Relaxed structures from a DFT study of a free-standing (111) film of 5 cation layers cut from monoclinic (P21/c) ZrO2; at +1.5% biaxial strain, bare

They can include metastable forms, forms that only their symmetry keeps from distorting, and reference structures, such as a clean host or a free molecule. Many lattices were held, and may come from another functional. Learned potentials proposed many of the starting structures, and made any amorphous part.

A bulk crystal (ZrO2), relaxed in r2SCAN+rVV10 with the lattice of the film's plane held:
{"group": "P-1", "cell": {"a": 5.175, "b": 5.256, "c": 5.332, "alpha": 91.02, "beta": 100.03, "gamma": 90.96}, "sites": [["O", "2i", 0.0681, 0.3334, 0.3426], ["O", "2i", 0.0685, 0.1664, 0.8444], ["O", "2i", 0.4489, 0.743, 0.9786], ["O", "2i", 0.4515, 0.7573, 0.4776], ["Zr", "2i", 0.2736, 0.4559, 0.7088], ["Zr", "2i", 0.2787, 0.0417, 0.2096]]}

A film (40 O and 20 Zr atoms), relaxed in r2SCAN+rVV10:
60
Lattice="7.4383 0 0 -3.1969 6.8442 0 0 0 27.4" pbc="T T F"
O -1.054 6.174 7.013
O -0.206 1.179 7.344
O 1.893 5.464 7.286
O 3.613 2.083 7.527
Zr 1.806 1.046 7.935
Zr 5.473 0.609 8.006
Zr -0.013 4.93 8.194
Zr 3.354 4.131 8.264
O 1.422 3.259 8.609
O 5.454 4.144 8.62
O 0.27 6.73 9.111
O 3.311 6.048 9.241
O 5.699 1.617 9.774
O 1.264 0.965 9.972
O 3.452 3.477 10.2
O -0.048 4.448 10.372
Zr 5.516 3.448 10.661
Zr 1.504 2.961 10.803
Zr 6.802 0.201 10.988
Zr -0.353 6.604 11.117
O -2.263 5.6 11.421
O 1.677 6.596 11.593
O -0.331 2.215 11.794
O 2.618 1.56 12.035
O 1.965 4.002 12.54
O 4.921 3.307 12.752
O -0.285 5.752 13.06
O 3.664 6.75 13.193
Zr 1.751 5.767 13.546
Zr -2.225 5.273 13.616
Zr 3.035 2.576 13.784
Zr -0.941 2.082 13.853
O 4.583 1.098 14.206
O 1.095 2.097 14.339
O 3.327 4.542 14.648
O -1.156 3.847 14.861
O -1.808 6.29 15.364
O 1.14 5.633 15.606
O 6.571 1.252 15.806
O 3.074 2.249 15.978
Zr 1.163 1.246 16.283
Zr 4.643 0.802 16.411
Zr -0.693 4.888 16.597
Zr 2.733 4.401 16.739
O 0.858 3.401 17.028
O 4.797 4.373 17.2
O 2.743 0.04 17.427
O 2.548 6.232 17.626
O 4.937 1.801 18.157
O 0.539 1.119 18.289
O 2.795 3.705 18.78
O -0.61 4.591 18.79
Zr 4.895 3.72 19.136
Zr 0.822 2.918 19.206
Zr 5.969 0.398 19.394
Zr -0.997 6.802 19.464
O 4.636 5.765 19.874
O -1.083 2.386 20.114
O 1.014 6.671 20.057
O 1.863 1.674 20.387
